Relaxed surfaces of RhS2Se2Pd (Pca21)

Miller indices refer to the conventional cell with roughly a = 5.8 Å, b = 12.4 Å, c = 5.8 Å. A slab's termination, or an adsorbate's site, needn't be the most stable one. Unless it was free, the lattice is the bulk crystal's, which may come from another functional.

A (010) slab (4 Pd, 4 Rh, 8 S and 8 Se atoms), relaxed in r2SCAN:
24
Lattice="5.7028 0 0 0 5.7961 0 0 0 25.4461" pbc="T T F"
Se 2.22 0.781 7.173
Se 0.631 3.679 7.173
Pd 0.045 0.07 8.085
Pd 2.806 2.968 8.085
Se 5.107 2.335 8.753
Se 3.447 5.233 8.753
S 2.209 2.159 10.707
S 0.642 5.057 10.707
Rh 0.014 2.823 11.275
Rh 2.838 5.721 11.275
S 5.1 0.527 11.846
S 3.455 3.425 11.846
S 2.248 0.527 13.6
S 0.603 3.425 13.6
Rh 2.865 2.823 14.171
Rh 5.689 5.721 14.171
S 5.061 2.159 14.739
S 3.493 5.057 14.739
Se 2.256 2.335 16.693
Se 0.595 5.233 16.693
Pd 2.896 0.07 17.361
Pd 5.658 2.968 17.361
Se 5.071 0.781 18.273
Se 3.483 3.679 18.273
